Relaxed structures from a DFT study of EtCOOH adsorbed on bare Cu(111)

They can include metastable forms and reference structures, such as a clean host or a free molecule. Learned potentials proposed many of the starting structures, and made any amorphous part.

A slab (C3Cu64H6O2), relaxed in r2SCAN+rVV10 with the first 32 atoms held:
75
Lattice="10.07 0 0 -5.035 8.7209 0 0 0 27" pbc="T T F"
Cu 0 1.454 5
Cu 2.518 1.454 5
Cu 5.035 1.454 5
Cu 7.553 1.454 5
Cu -1.259 3.634 5
Cu 1.259 3.634 5
Cu 3.776 3.634 5
Cu 6.294 3.634 5
Cu -2.518 5.814 5
Cu 0 5.814 5
Cu 2.518 5.814 5
Cu 5.035 5.814 5
Cu -3.776 7.994 5
Cu -1.259 7.994 5
Cu 1.259 7.994 5
Cu 3.776 7.994 5
Cu 1.259 0.727 7.056
Cu 3.776 0.727 7.056
Cu 6.294 0.727 7.056
Cu 8.811 0.727 7.056
Cu 0 2.907 7.056
Cu 2.518 2.907 7.056
Cu 5.035 2.907 7.056
Cu 7.553 2.907 7.056
Cu -1.259 5.087 7.056
Cu 1.259 5.087 7.056
Cu 3.776 5.087 7.056
Cu 6.294 5.087 7.056
Cu -2.518 7.267 7.056
Cu 0 7.267 7.056
Cu 2.518 7.267 7.056
Cu 5.035 7.267 7.056
Cu 2.481 0.02 9.098
Cu 4.998 0.02 9.1
Cu 7.517 0.018 9.093
Cu 10.033 0.019 9.092
Cu 1.224 2.201 9.094
Cu 3.74 2.202 9.096
Cu 6.257 2.201 9.094
Cu 8.774 2.216 9.125
Cu -0.051 4.373 9.121
Cu 2.482 4.383 9.092
Cu 4.997 4.384 9.09
Cu 7.529 4.373 9.12
Cu -1.295 6.564 9.087
Cu 1.226 6.563 9.091
Cu 3.739 6.561 9.095
Cu 6.254 6.561 9.087
Cu -0.028 1.459 11.108
Cu 2.478 1.476 11.128
Cu 4.984 1.478 11.132
Cu 7.489 1.459 11.108
Cu 1.236 3.66 11.113
Cu 3.731 3.661 11.13
Cu 6.224 3.659 11.109
Cu 2.473 5.841 11.127
Cu 4.989 5.841 11.124
Cu -2.569 5.864 11.105
Cu -0.041 5.862 11.107
Cu -3.822 8.018 11.133
Cu -1.306 8.019 11.138
Cu 1.212 8.019 11.136
Cu 3.731 8.017 11.126
Cu -1.301 3.673 11.24
H -1.314 5.692 13.211
O -1.36 3.349 13.274
C -1.428 4.101 14.242
O -1.388 5.416 14.162
H 7.691 1.645 15.127
H -0.633 1.664 15.332
C -1.577 3.586 15.641
C 8.502 2.07 15.719
H 7.562 4.009 16.032
H -0.78 4.036 16.239
H 8.384 1.745 16.752

A slab (C3Cu64H6O2), relaxed in r2SCAN+rVV10 with the first 32 atoms held:
75
Lattice="10.07 0 0 -5.035 8.7209 0 0 0 27" pbc="T T F"
Cu 0 1.454 5
Cu 2.518 1.454 5
Cu 5.035 1.454 5
Cu 7.553 1.454 5
Cu -1.259 3.634 5
Cu 1.259 3.634 5
Cu 3.776 3.634 5
Cu 6.294 3.634 5
Cu -2.518 5.814 5
Cu 0 5.814 5
Cu 2.518 5.814 5
Cu 5.035 5.814 5
Cu -3.776 7.994 5
Cu -1.259 7.994 5
Cu 1.259 7.994 5
Cu 3.776 7.994 5
Cu 1.259 0.727 7.056
Cu 3.776 0.727 7.056
Cu 6.294 0.727 7.056
Cu 8.811 0.727 7.056
Cu 0 2.907 7.056
Cu 2.518 2.907 7.056
Cu 5.035 2.907 7.056
Cu 7.553 2.907 7.056
Cu -1.259 5.087 7.056
Cu 1.259 5.087 7.056
Cu 3.776 5.087 7.056
Cu 6.294 5.087 7.056
Cu -2.518 7.267 7.056
Cu 0 7.267 7.056
Cu 2.518 7.267 7.056
Cu 5.035 7.267 7.056
Cu 2.482 0.023 9.091
Cu 4.998 0.024 9.09
Cu 7.529 0.012 9.12
Cu 10.02 0.013 9.12
Cu 1.226 2.203 9.091
Cu 3.74 2.201 9.095
Cu 6.255 2.201 9.088
Cu 8.775 2.204 9.087
Cu -0.037 4.381 9.1
Cu 2.482 4.379 9.094
Cu 4.998 4.38 9.092
Cu 7.516 4.38 9.098
Cu -1.295 6.562 9.096
Cu 1.222 6.562 9.094
Cu 3.739 6.576 9.124
Cu 6.258 6.562 9.094
Cu -0.041 1.502 11.105
Cu 2.473 1.481 11.127
Cu 4.989 1.481 11.124
Cu 7.501 1.503 11.107
Cu -1.306 3.659 11.138
Cu 1.213 3.659 11.136
Cu 3.731 3.657 11.126
Cu 6.248 3.657 11.133
Cu -2.557 5.837 11.128
Cu -0.051 5.838 11.132
Cu 2.454 5.82 11.108
Cu 5.008 5.819 11.108
Cu -3.798 8.021 11.111
Cu -1.304 8.022 11.13
Cu 1.189 8.02 11.111
Cu 3.732 8.034 11.239
H 8.772 1.328 13.206
O 3.729 7.707 13.271
O 8.774 1.052 14.16
C 3.735 8.457 14.242
H 2.865 6.007 15.228
H 4.623 6.011 15.226
C 3.739 7.94 15.647
C 3.744 6.423 15.721
H 2.868 8.374 16.149
H 4.609 8.379 16.147
H 3.746 6.096 16.76

A slab (C3Cu64H6O2), relaxed in r2SCAN+rVV10 with the first 32 atoms held:
75
Lattice="10.07 0 0 -5.035 8.7209 0 0 0 27" pbc="T T F"
Cu 0 1.454 5
Cu 2.518 1.454 5
Cu 5.035 1.454 5
Cu 7.553 1.454 5
Cu -1.259 3.634 5
Cu 1.259 3.634 5
Cu 3.776 3.634 5
Cu 6.294 3.634 5
Cu -2.518 5.814 5
Cu 0 5.814 5
Cu 2.518 5.814 5
Cu 5.035 5.814 5
Cu -3.776 7.994 5
Cu -1.259 7.994 5
Cu 1.259 7.994 5
Cu 3.776 7.994 5
Cu 1.259 0.727 7.056
Cu 3.776 0.727 7.056
Cu 6.294 0.727 7.056
Cu 8.811 0.727 7.056
Cu 0 2.907 7.056
Cu 2.518 2.907 7.056
Cu 5.035 2.907 7.056
Cu 7.553 2.907 7.056
Cu -1.259 5.087 7.056
Cu 1.259 5.087 7.056
Cu 3.776 5.087 7.056
Cu 6.294 5.087 7.056
Cu -2.518 7.267 7.056
Cu 0 7.267 7.056
Cu 2.518 7.267 7.056
Cu 5.035 7.267 7.056
Cu 2.478 0.021 9.088
Cu 4.998 0.023 9.087
Cu 7.52 0.022 9.091
Cu 10.034 0.02 9.095
Cu 1.222 2.199 9.093
Cu 3.74 2.2 9.098
Cu 6.256 2.201 9.101
Cu 8.776 2.199 9.094
Cu -0.037 4.396 9.124
Cu 2.482 4.381 9.094
Cu 4.999 4.382 9.096
Cu 7.516 4.382 9.095
Cu -1.282 6.553 9.121
Cu 1.209 6.554 9.12
Cu 3.742 6.564 9.091
Cu 6.257 6.564 9.091
Cu -0.045 1.476 11.126
Cu 2.472 1.477 11.133
Cu 4.988 1.479 11.139
Cu 7.507 1.479 11.135
Cu -1.322 3.64 11.108
Cu 1.231 3.638 11.108
Cu 3.737 3.657 11.128
Cu 6.242 3.658 11.132
Cu -2.586 5.839 11.113
Cu 2.496 5.841 11.109
Cu 4.99 5.841 11.131
Cu -3.822 8.022 11.125
Cu -1.311 8.043 11.108
Cu 1.218 8.043 11.104
Cu 3.732 8.021 11.127
Cu -0.045 5.854 11.239
H -0.069 7.867 13.212
O 0.023 5.527 13.271
C 0.071 6.278 14.241
O 0.009 7.592 14.163
H 1.284 3.949 15.152
H -0.459 3.741 15.252
C 0.21 5.761 15.64
C 0.392 4.255 15.699
H 1.046 6.297 16.099
H -0.68 6.088 16.188
H 0.492 3.928 16.734

A slab (C3Cu64H6O2), relaxed in r2SCAN+rVV10 with the first 32 atoms held:
75
Lattice="10.07 0 0 -5.035 8.7209 0 0 0 27" pbc="T T F"
Cu 0 1.454 5
Cu 2.518 1.454 5
Cu 5.035 1.454 5
Cu 7.553 1.454 5
Cu -1.259 3.634 5
Cu 1.259 3.634 5
Cu 3.776 3.634 5
Cu 6.294 3.634 5
Cu -2.518 5.814 5
Cu 0 5.814 5
Cu 2.518 5.814 5
Cu 5.035 5.814 5
Cu -3.776 7.994 5
Cu -1.259 7.994 5
Cu 1.259 7.994 5
Cu 3.776 7.994 5
Cu 1.259 0.727 7.056
Cu 3.776 0.727 7.056
Cu 6.294 0.727 7.056
Cu 8.811 0.727 7.056
Cu 0 2.907 7.056
Cu 2.518 2.907 7.056
Cu 5.035 2.907 7.056
Cu 7.553 2.907 7.056
Cu -1.259 5.087 7.056
Cu 1.259 5.087 7.056
Cu 3.776 5.087 7.056
Cu 6.294 5.087 7.056
Cu -2.518 7.267 7.056
Cu 0 7.267 7.056
Cu 2.518 7.267 7.056
Cu 5.035 7.267 7.056
Cu 2.481 0.023 9.09
Cu 5.005 0.023 9.086
Cu 7.515 0.021 9.095
Cu 10.03 0.022 9.09
Cu 1.222 2.202 9.098
Cu 3.741 2.201 9.099
Cu 6.26 2.2 9.092
Cu 8.774 2.202 9.093
Cu -0.035 4.38 9.092
Cu 2.48 4.383 9.098
Cu 4.999 4.382 9.096
Cu 7.516 4.397 9.126
Cu -1.31 6.553 9.115
Cu 1.224 6.564 9.088
Cu 3.739 6.564 9.093
Cu 6.269 6.554 9.124
Cu -0.047 1.482 11.133
Cu 2.472 1.484 11.13
Cu 4.992 1.479 11.132
Cu 7.508 1.477 11.127
Cu -1.289 3.646 11.121
Cu 6.238 3.64 11.11
Cu 1.216 3.66 11.132
Cu 3.725 3.658 11.13
Cu -0.024 5.841 11.111
Cu 2.468 5.843 11.135
Cu 4.963 5.838 11.11
Cu -3.83 8.048 11.103
Cu -1.291 8.042 11.094
Cu 1.213 8.018 11.133
Cu 3.727 8.023 11.124
Cu -2.548 5.842 11.243
H -0.779 6.847 13.238
O -2.932 5.937 13.284
O -1.176 7.069 14.118
C -2.413 6.612 14.171
H 5.219 7.786 14.184
H 1.401 0.296 14.539
C -4.165 8.156 14.949
C -3.184 7.054 15.373
H 6.336 6.192 15.754
H -4.749 8.488 15.806
H -2.497 7.413 16.139

A slab (C3Cu64H6O2), relaxed in rev-vdW-DF2 with the first 32 atoms held:
75
Lattice="10.204 0 0 -5.102 8.8369 0 0 0 27.3591" pbc="T T F"
Cu 0 1.473 5.066
Cu 2.551 1.473 5.066
Cu 5.102 1.473 5.066
Cu 7.653 1.473 5.066
Cu -1.276 3.682 5.066
Cu 1.276 3.682 5.066
Cu 3.826 3.682 5.066
Cu 6.378 3.682 5.066
Cu -2.551 5.891 5.066
Cu 0 5.891 5.066
Cu 2.551 5.891 5.066
Cu 5.102 5.891 5.066
Cu -3.826 8.1 5.066
Cu -1.276 8.1 5.066
Cu 1.276 8.1 5.066
Cu 3.826 8.1 5.066
Cu 1.276 0.737 7.15
Cu 3.826 0.737 7.15
Cu 6.378 0.737 7.15
Cu 8.928 0.737 7.15
Cu 0 2.946 7.15
Cu 2.551 2.946 7.15
Cu 5.102 2.946 7.15
Cu 7.653 2.946 7.15
Cu -1.276 5.155 7.15
Cu 1.276 5.155 7.15
Cu 3.826 5.155 7.15
Cu 6.378 5.155 7.15
Cu -2.551 7.364 7.15
Cu 0 7.364 7.15
Cu 2.552 7.364 7.15
Cu 5.102 7.364 7.15
Cu 2.519 0.021 9.209
Cu 5.068 0.022 9.209
Cu 7.633 0.01 9.24
Cu 10.156 0.011 9.239
Cu 1.246 2.23 9.208
Cu 3.793 2.228 9.214
Cu 6.341 2.228 9.206
Cu 8.895 2.231 9.204
Cu -0.034 4.437 9.218
Cu 2.519 4.435 9.211
Cu 5.068 4.436 9.21
Cu 7.62 4.437 9.216
Cu -1.308 6.647 9.214
Cu 1.242 6.647 9.212
Cu 6.346 6.647 9.212
Cu 3.792 6.662 9.244
Cu -0.035 1.518 11.25
Cu 2.512 1.497 11.275
Cu 5.062 1.497 11.273
Cu 7.607 1.519 11.254
Cu -1.317 3.705 11.286
Cu 1.235 3.704 11.282
Cu 3.787 3.702 11.274
Cu 6.337 3.703 11.281
Cu -2.585 5.911 11.277
Cu -0.045 5.912 11.28
Cu 2.493 5.895 11.254
Cu 5.08 5.893 11.254
Cu -3.843 8.124 11.257
Cu -1.315 8.125 11.279
Cu 1.213 8.122 11.259
Cu 3.788 8.138 11.391
H 8.901 1.344 13.37
O 3.81 7.824 13.467
O 8.929 1.079 14.337
C 3.837 8.591 14.435
H 4.799 6.16 15.439
H 3.029 6.126 15.486
C 3.888 8.09 15.852
C 3.919 6.571 15.951
H 4.77 8.552 16.327
H 3.017 8.519 16.377
H 3.953 6.26 17.004

A slab (C3Cu64H6O2), relaxed in vdW-DF2 with the first 32 atoms held:
75
Lattice="10.6168 0 0 -5.3084 9.1944 0 0 0 28.4661" pbc="T T F"
Cu 0 1.533 5.271
Cu 2.655 1.533 5.271
Cu 5.308 1.533 5.271
Cu 7.963 1.533 5.271
Cu -1.327 3.831 5.271
Cu 1.327 3.831 5.271
Cu 3.981 3.831 5.271
Cu 6.636 3.831 5.271
Cu -2.655 6.13 5.271
Cu 0 6.13 5.271
Cu 2.655 6.13 5.271
Cu 5.308 6.13 5.271
Cu -3.981 8.428 5.271
Cu -1.327 8.428 5.271
Cu 1.327 8.428 5.271
Cu 3.981 8.428 5.271
Cu 1.327 0.766 7.439
Cu 3.981 0.766 7.439
Cu 6.636 0.766 7.439
Cu 9.289 0.766 7.439
Cu 0 3.065 7.439
Cu 2.655 3.065 7.439
Cu 5.308 3.065 7.439
Cu 7.963 3.065 7.439
Cu -1.327 5.363 7.439
Cu 1.327 5.363 7.439
Cu 3.981 5.363 7.439
Cu 6.636 5.363 7.439
Cu -2.655 7.662 7.439
Cu 0 7.662 7.439
Cu 2.655 7.662 7.439
Cu 5.308 7.662 7.439
Cu 2.632 0.016 9.579
Cu 5.284 0.017 9.579
Cu 7.951 0.005 9.611
Cu 10.579 0.005 9.613
Cu 1.308 2.313 9.579
Cu 3.958 2.311 9.587
Cu 6.609 2.312 9.576
Cu 9.267 2.315 9.575
Cu -0.025 4.611 9.589
Cu 2.632 4.608 9.581
Cu 5.284 4.608 9.58
Cu 7.939 4.611 9.588
Cu -1.35 6.91 9.586
Cu 1.303 6.909 9.582
Cu 3.957 6.925 9.618
Cu 6.614 6.909 9.582
Cu 2.632 1.547 11.741
Cu 5.285 1.547 11.739
Cu -0.019 1.57 11.718
Cu 7.933 1.572 11.716
Cu -1.352 3.846 11.75
Cu 1.303 3.843 11.745
Cu 3.958 3.841 11.74
Cu 6.612 3.842 11.746
Cu -2.672 6.141 11.743
Cu -0.029 6.142 11.745
Cu 2.612 6.121 11.716
Cu 5.304 6.119 11.714
Cu -3.98 8.441 11.719
Cu -1.35 8.443 11.744
Cu 1.278 8.441 11.72
Cu 3.959 8.456 11.835
H 9.234 1.325 14.084
O 3.945 8.15 14.105
O 9.199 1.04 15.03
C 3.896 8.881 15.094
H 3.043 6.381 16.07
H 4.8 6.442 16.181
C 3.83 8.364 16.519
C 3.877 6.831 16.611
H 2.912 8.764 16.963
H 4.653 8.826 17.073
H 3.821 6.52 17.655
